Monoclinic La5LuBi2O6 from first principles

This crystal was built from La3BiO3 (C2/m; itself a constructed crystal) by replacing 16.7% of the La by Lu in an ordered pattern.

How was it computed?
We optimised the atoms and lattice with plane-wave r2SCAN, keeping the symmetry. For comparison we relaxed it with the hybrid HSE06 and PBEsol.

Computing times, on virtual CPUs of a shared AMD EPYC server
Method | k-points | One run
r2SCAN | 8×8×8 | 3.6 min on 4 CPUs
PBEsol | 8×8×8 | 2.4 min on 4 CPUs
HSE06 | 4×4×4 | 2 min on 4 CPUs
One run is the wall time to compute the 14-atom cell from scratch, at fixed geometry with those k-points, plus any analysis of its bands, orbitals and charges, which differs between methods. Semilocal runs correct the energies, forces and stresses of HSE06 for a coarse k-mesh, and a single run's time leaves them out.

Spin-orbit coupling is left out of the properties listed below, though the crystal holds Bi. The HSE06 k-mesh is coarse, which can put its gap about 0.05 eV off.

Where are the atoms?
The crystal is monoclinic (Cm). Its primitive cell in fractional coordinates:
a, b, c = 4.134, 7.22, 10.929 Å; α, β, γ = 82.52°, 100.9°, 106.64°
O 0.9317 0.0861 0.7774
O 0.0644 0.9227 0.206
O 0.6967 0.9742 0.4192
O 0.3169 0.045 0.5888
O 0.6494 0.2935 0.0054
O 0.3439 0.6977 0.9901
Lu 0.8685 0.1738 0.5632
La 0.1196 0.7927 0.4465
La 0.8721 0.644 0.1002
La 0.1282 0.3604 0.8961
La 0.6545 0.1 0.2089
La 0.3533 0.9116 0.795
Bi 0.6218 0.5645 0.6792
Bi 0.379 0.4338 0.3241

What is known of its stability?
At 0 K, r2SCAN finds no imaginary vibration at the zone centre. Its r2SCAN energy of mixing from La3BiO3 and Lu3BiO3 in the C2/m structure is +44 meV/atom.

What does the calculation predict?
Property | r2SCAN | HSE06 | PBEsol
Band gap (eV) | 0.58 | 0.87 | 0.30
Formation energy (eV/atom) | −2.980 | −2.864 | −2.768
Volume per atom (Å³) | 21.85 | 21.75 | 21.21
Harmonic-mean electron mass (m_e) | 1.435 | 1.374 | n/a
Harmonic-mean hole mass (m_e) | 0.37 | 0.32 | n/a

In r2SCAN the gap is indirect; the conduction edge is mainly La d.